Relaxed crystal structures

La2Mn2Ni15 (R-3m), relaxed in r2SCAN:
{"group": "R-3m", "cell": {"a": 8.386, "c": 12.247}, "sites": [["La", "6c", 0, 0, 0.3483], ["Mn", "6c", 0, 0, 0.1022], ["Ni", "9d", 0.5, 0, 0.5], ["Ni", "18f", 0.2889, 0, 0], ["Ni", "18h", 0.164, 0.836, 0.1765]]}

MnNi2Pt3 (P-3m1), relaxed in r2SCAN:
{"group": "P-3m1", "cell": {"a": 5.43, "c": 6.509}, "sites": [["Ni", "1a", 0, 0, 0], ["Ni", "3e", 0.5, 0, 0], ["Mn", "2d", "1/3", "2/3", 0.3332], ["Pt", "6i", 0.8337, 0.1663, 0.3157]]}

MnCoNi3Pt4 (Cm), relaxed in r2SCAN:
{"group": "Cm", "cell": {"a": 4.641, "b": 8.097, "c": 6.421, "beta": 89.71}, "sites": [["Ni", "2a", 0, 0, 0], ["Ni", "4b", 0.007, 0.3446, 0.0016], ["Mn", "2a", 0.3362, 0, 0.3332], ["Pt", "4b", 0.335, 0.3347, 0.3211], ["Co", "2a", 0.6829, 0, 0.6756], ["Pt", "4b", 0.6782, 0.3341, 0.684]]}

MnNi3Pt4 (I4/mmm), relaxed in r2SCAN:
{"group": "I4/mmm", "cell": {"a": 5.451, "c": 7.27}, "sites": [["Mn", "2a", 0, 0, 0], ["Ni", "2b", 0, 0, 0.5], ["Ni", "4c", 0, 0.5, 0], ["Pt", "8f", 0.25, 0.25, 0.25]]}

MnNi2Sn2 (P-3m1), relaxed in r2SCAN:
{"group": "P-3m1", "cell": {"a": 4.295, "c": 5.187}, "sites": [["Mn", "1a", 0, 0, 0], ["Ni", "2d", "1/3", "2/3", 0.1641], ["Sn", "2d", "1/3", "2/3", 0.6718]]}

MnNi2In2 (P-3m1), relaxed in r2SCAN:
{"group": "P-3m1", "cell": {"a": 4.231, "c": 5.291}, "sites": [["Mn", "1a", 0, 0, 0], ["Ni", "2d", "1/3", "2/3", 0.1384], ["In", "2d", "1/3", "2/3", 0.6549]]}

MnNi2Pt3 (Cmmm), relaxed in r2SCAN:
{"group": "Cmmm", "cell": {"a": 3.86, "b": 11.571, "c": 3.66}, "sites": [["Mn", "2a", 0, 0, 0], ["Ni", "4i", 0, 0.3341, 0], ["Pt", "2c", 0.5, 0, 0.5], ["Pt", "4j", 0, 0.1695, 0.5]]}

MnNi2CdSn (P3m1), relaxed in r2SCAN:
{"group": "P3m1", "cell": {"a": 4.215, "c": 5.279}, "sites": [["Mn", "1a", 0, 0, 0], ["Ni", "1b", "1/3", "2/3", 0.1452], ["Ni", "1c", "2/3", "1/3", 0.8684], ["Cd", "1b", "1/3", "2/3", 0.6584], ["Sn", "1c", "2/3", "1/3", 0.3503]]}

MnNi2Pd3 (P-3m1), relaxed in r2SCAN:
{"group": "P-3m1", "cell": {"a": 5.381, "c": 6.501}, "sites": [["Ni", "1a", 0, 0, 0], ["Ni", "3e", 0.5, 0, 0], ["Mn", "2d", "1/3", "2/3", 0.3293], ["Pd", "6i", 0.8337, 0.1663, 0.319]]}

MnNi2CdSb2 (I-42d), relaxed in r2SCAN:
{"group": "I-42d", "cell": {"a": 6.027, "c": 12.097}, "sites": [["Mn", "4a", 0, 0, 0], ["Cd", "4b", 0, 0, 0.5], ["Ni", "8d", 0.2408, 0.25, 0.125], ["Sb", "8c", 0, 0, 0.2476]]}

MnNi2Pt3 (P4/mmm), relaxed in r2SCAN:
{"group": "P4/mmm", "cell": {"a": 3.861, "c": 10.963}, "sites": [["Ni", "1a", 0, 0, 0], ["Ni", "1c", 0.5, 0.5, 0], ["Pt", "4i", 0, 0.5, 0.1614], ["Mn", "2g", 0, 0, 0.3309], ["Ni", "2h", 0.5, 0.5, 0.3312], ["Pt", "2e", 0, 0.5, 0.5]]}

MnNi2Pt3 (Pmmm), relaxed in r2SCAN:
{"group": "Pmmm", "cell": {"a": 3.827, "b": 3.766, "c": 11.354}, "sites": [["Pt", "1b", 0.5, 0, 0], ["Pt", "1e", 0, 0.5, 0], ["Mn", "2q", 0, 0, 0.1772], ["Pt", "2t", 0.5, 0.5, 0.1792], ["Ni", "2s", 0.5, 0, 0.3479], ["Pt", "2r", 0, 0.5, 0.3504], ["Ni", "1c", 0, 0, 0.5], ["Ni", "1h", 0.5, 0.5, 0.5]]}
